Relaxed surfaces of Ag2Ge2Sb2SSe5 (Pc)

Miller indices refer to the conventional cell with roughly a = 6.8 Å, b = 11.8 Å, c = 8.5 Å, beta = 118.8°. A slab's termination, or an adsorbate's site, needn't be the most stable one. Unless it was free, the lattice is the bulk crystal's, which may come from another functional.

A (010) slab (4 Ag, 4 Ge, 2 S, 4 Sb and 10 Se atoms), relaxed in r2SCAN:
24
Lattice="6.8452 0 0 2.7662 7.5591 0 0 0 25.9175" pbc="T T F"
Ge 1.557 2.575 7.498
Se 3.471 4.207 7.59
Se 2.385 0.354 8.56
Sb 4.871 2.682 9.197
Se 7.176 3.964 9.183
Ag 2.993 6.249 9.195
Sb 6.052 6.757 10.724
Se 5.738 0.138 10.945
S 3.957 3.871 11.182
Ag 1.488 3.105 11.412
Se 2.097 0.639 12.604
Ge 2.901 6.495 12.884
Ge 4.94 2.715 13.034
Se 6.903 4.418 13.313
Ag 6.294 6.885 14.506
S 5.996 0.092 14.735
Se 3.699 3.917 14.972
Sb 1.247 2.977 15.193
Se 2.371 0.184 16.735
Ag 5.032 2.469 16.722
Sb 2.832 6.461 16.721
Se 7.19 4.133 17.357
Se 5.511 0.428 18.328
Ge 6.363 6.355 18.419

A (101) slab (12 Ag, 12 Ge, 6 S, 12 Sb and 30 Se atoms), relaxed in r2SCAN with the first 24 atoms held:
72
Lattice="11.7944 0 0 0 13.2845 0 0 0 24.7219" pbc="T T F"
Sb 3.733 0.633 11.102
Ge 11.726 0.734 11.135
Sb 2.094 7.225 11.095
Ag 7.545 0.528 11.244
Ge 6.036 7.312 11.168
Ag 10.134 7.235 11.352
Se 9.782 12.345 11.433
Se 7.969 5.675 11.505
Se 5.476 11.957 11.643
S 1.759 12.491 11.579
Se 0.34 5.302 11.667
Se 4.125 5.661 11.679
Sb 9.7 3.397 13.043
Sb 8.061 10.089 13.05
Ge 5.759 3.484 13.116
Ge 0.068 10.191 13.083
Ag 4.249 9.985 13.192
Ag 1.661 3.407 13.3
Se 2.013 8.517 13.381
Se 3.826 1.847 13.452
S 10.036 8.663 13.527
Se 11.455 1.474 13.614
Se 7.669 1.833 13.627
Se 6.318 8.13 13.591
Sb 2.114 1.503 7.407
Sb 3.596 8.114 7.399
Ge 6.18 1.506 7.674
Se 5.265 6.187 7.656
Ge 11.556 8.146 7.671
Se 7.895 12.994 7.741
Se 9.815 6.352 7.752
Se 0.458 12.872 7.784
Se 4.159 13.271 7.926
S 1.655 6.722 7.969
Ag 7.478 7.455 8.136
Ag 10.084 0.978 8.295
Sb 8.143 4.457 9.127
Sb 9.607 11.1 9.089
Ge 0.076 4.518 9.192
Ge 5.722 11.121 9.213
Ag 4.253 4.343 9.294
Ag 1.641 11.038 9.391
Se 2.051 2.836 9.676
S 10.053 3.01 9.731
Se 3.785 9.442 9.684
Se 7.642 9.512 9.767
Se 6.272 2.496 10.049
Se 11.454 9.144 10.049
Ge 0.059 6.284 14.728
Sb 3.75 6.203 14.843
Ge 5.903 12.889 14.848
Sb 2.105 12.823 14.852
Ag 7.514 5.978 14.967
Ag 10.161 12.649 15.059
Se 9.818 4.725 15.242
Se 7.908 11.334 15.317
Se 5.441 4.311 15.545
S 1.798 4.816 15.476
Se 0.408 10.945 15.554
Se 4.087 11.292 15.604
Ge 11.753 2.358 16.266
Ge 5.92 8.946 16.299
Ag 4.034 2.098 16.436
Sb 7.971 2.326 16.445
Ag 1.942 8.826 16.422
Sb 9.781 8.946 16.406
Se 6.173 0.627 17.147
Se 1.818 0.877 17.095
S 9.946 1.01 17.063
Se 11.603 7.289 17.056
Se 4.073 7.51 17.141
Se 7.794 7.515 17.198

A (001) slab (16 Ag, 16 Ge, 8 S, 16 Sb and 40 Se atoms), relaxed in r2SCAN with the first 36 atoms held:
96
Lattice="11.7944 0 0 0 13.6904 0 0 0 29.545" pbc="T T F"
Ge 11.726 1.911 13.168
Sb 3.733 2.013 13.199
Ge 5.759 5.367 13.232
Sb 9.7 5.481 13.222
Ge 11.726 8.756 13.168
Sb 3.733 8.858 13.199
Ge 5.759 12.213 13.232
Sb 9.7 12.326 13.222
Ag 7.545 2.018 13.375
Ag 1.661 5.326 13.427
Ag 7.545 8.863 13.375
Ag 1.661 12.171 13.427
S 1.759 2.915 14.403
Se 9.782 3.117 14.365
Se 3.826 6.522 14.44
S 1.759 9.76 14.403
Se 9.782 9.963 14.365
Se 3.826 13.367 14.44
Se 7.669 6.435 14.592
Se 7.669 13.28 14.592
Se 5.476 3.317 14.759
Se 11.455 6.737 14.786
Se 5.476 10.162 14.759
Se 11.455 13.582 14.786
Ge 0.068 3.95 16.948
Ge 0.068 10.795 16.948
Ge 6.036 0.562 17.011
Sb 2.094 0.675 17.001
Sb 8.061 4.052 16.978
Ge 6.036 7.407 17.011
Sb 2.094 7.521 17.001
Sb 8.061 10.898 16.978
Ag 10.134 0.52 17.207
Ag 4.249 4.057 17.155
Ag 10.134 7.366 17.207
Ag 4.249 10.903 17.155
Se 11.462 2.798 7.78
Se 5.518 6.049 7.943
Ge 11.621 0.522 8.785
Ge 5.685 3.77 9.232
Sb 7.694 6.85 9.204
Sb 1.861 3.644 9.263
Ge 6.069 10.117 9.414
Sb 7.985 0.072 9.505
Sb 1.981 10.271 9.536
Ag 9.77 3.521 9.573
Ge 11.641 6.768 9.647
Ag 3.96 6.801 9.879
Se 1.794 1.262 10.29
Ag 4.116 0.122 10.417
S 9.973 0.917 10.6
Se 7.724 4.635 10.562
Ag 10.235 10.082 10.648
Se 7.892 11.376 10.647
Se 4.144 11.201 10.693
Se 1.887 7.971 10.786
S 9.968 7.651 10.949
Se 6.324 8.216 11.043
Se 0.459 11.692 11.008
Se 6.358 1.303 11.057
Se 4.008 4.312 11.064
Se 0.315 4.737 11.113
Se 1.987 5.162 18.113
Se 7.915 1.726 18.247
S 10.063 4.953 18.163
S 10.056 11.791 18.153
Se 2.126 12.037 18.263
Se 4.115 1.657 18.358
Se 4.153 8.443 18.392
Se 8.041 8.609 18.371
Se 6.275 5.347 18.487
Se 0.295 8.781 18.53
Se 6.34 12.205 18.545
Se 0.269 1.792 18.645
Ge 11.651 13.341 20.3
Ag 1.946 8.994 20.645
Ag 8.04 12.682 20.583
Sb 3.52 12.813 20.605
Ge 11.666 5.966 20.719
Sb 9.481 9.381 20.717
Sb 9.602 2.833 20.763
Ge 5.579 9.427 20.755
Sb 3.708 6.005 20.875
Ag 7.398 6.09 21.014
Ge 5.645 2.303 21.199
Ag 1.633 2.598 21.533
S 1.621 0.052 21.822
Se 9.816 0.447 21.813
Se 9.676 7.14 21.924
Se 3.577 10.59 21.906
S 1.703 6.883 22.033
Se 7.579 10.446 22.043
Se 7.471 3.608 22.109
Se 3.91 3.692 22.216
Se 5.431 7.407 22.243
Se 11.356 3.988 22.307

A (13-2) slab (16 Ag, 16 Ge, 8 S, 16 Sb and 40 Se atoms), relaxed in r2SCAN with the first 29 atoms held:
96
Lattice="12.2278 0 0 -3.9138 17.3283 0 0 0 25.8911" pbc="T T F"
Se 1.497 14.46 10.745
Se 6.791 8.112 10.765
Se 4.324 11.183 10.796
Se -1.22 16.851 10.776
S 0.126 2.375 10.948
Ag 7.776 13.91 12.931
Ag 3.741 5.232 12.96
Se 0.764 10.786 13.008
Se 8.853 2.192 13.054
Sb 0.824 8.111 13.115
Sb 4.959 16.857 13.135
Ge -1.792 11.028 13.169
Ge 6.266 2.36 13.269
Sb 9.607 5.479 13.322
Ge 0.152 2.452 13.369
Ag 7.043 8.566 13.396
Ge 4.322 11.216 13.372
Se -1.79 13.595 13.392
Sb 1.557 14.157 13.405
Ag -0.906 17.199 13.407
S 6.24 4.769 13.525
Se 3.428 7.831 13.501
Se 2.739 2.655 13.552
Se -0.056 5.012 13.646
Se 6.878 11.359 13.625
Se 7.524 16.5 13.577
Se 9.704 8.083 13.676
Se 4.161 13.751 13.656
S 1.593 16.603 13.828
Se 9.807 8.256 7.305
Sb 10.113 5.587 7.494
Se 1.698 16.827 7.454
Se 0.406 5.26 7.633
Sb -1.422 11.463 7.633
Ge 5.575 17.286 7.642
Se 3.149 2.312 7.711
Se 4.47 13.919 7.721
Se 11.985 0.202 7.83
Sb 6.603 2.8 7.758
Ge 1.286 8.518 7.772
Se 3.865 8.772 7.809
Se -1.336 14.09 7.831
S 6.746 5.301 7.94
Ge 7.398 8.452 7.865
S 7.359 10.829 7.869
Ag 4.803 11.354 7.935
Ge -0.765 17.153 7.919
Se 1.125 11.074 8.037
Sb 1.894 14.264 7.965
Se 9.166 2.452 8.102
Ag 8.475 15.013 8.136
Ag 4.462 6.245 8.169
Ag -1.587 8.384 9.949
Ge 0.655 5.597 10.104
Se 9.67 5.721 10.104
S 0.937 8.014 10.078
Se 5.106 16.725 10.077
Ag 2.478 17.092 10.076
Sb 3.338 2.614 10.235
Se -1.936 11.017 10.184
Se 7.423 13.81 10.217
Ge 4.882 14.205 10.227
Se 6.026 2.381 10.316
Se 3.232 5.239 10.259
Ge 7.124 5.493 10.314
Sb 7.625 11.187 10.301
Sb 4.138 8.575 10.497
Ge -1.11 14.281 10.47
Sb 8.29 17.289 10.53
Ag 1.578 11.519 10.609
Ag 9.781 2.847 10.656
Se -2.016 10.889 15.64
Ag 9.903 2.348 15.681
Se 6.181 7.583 15.655
Ag 1.348 11.032 15.74
Se 5.76 2.029 15.793
Ag 1.188 5.682 15.798
Se 0.568 8.31 15.837
Se -1.6 16.522 15.846
Se 4.627 17.107 15.802
Se 9.136 4.935 15.872
Ag 5.454 14.653 15.874
Sb 6.45 4.95 15.965
Ge -1.891 8.503 16.037
Sb -1.556 13.93 16.004
Ge 3.762 8.148 16.114
Se 1.041 13.62 16.104
Ge 2.119 16.863 16.138
Sb 2.926 2.444 16.19
Sb 6.691 11.151 16.313
Ge 8.147 16.982 16.263
S 0.065 1.913 16.362
Se 4.068 10.623 16.434
Se 3.289 4.853 16.885
Ag 8.018 8.734 17.023
S 7.009 13.311 17.098
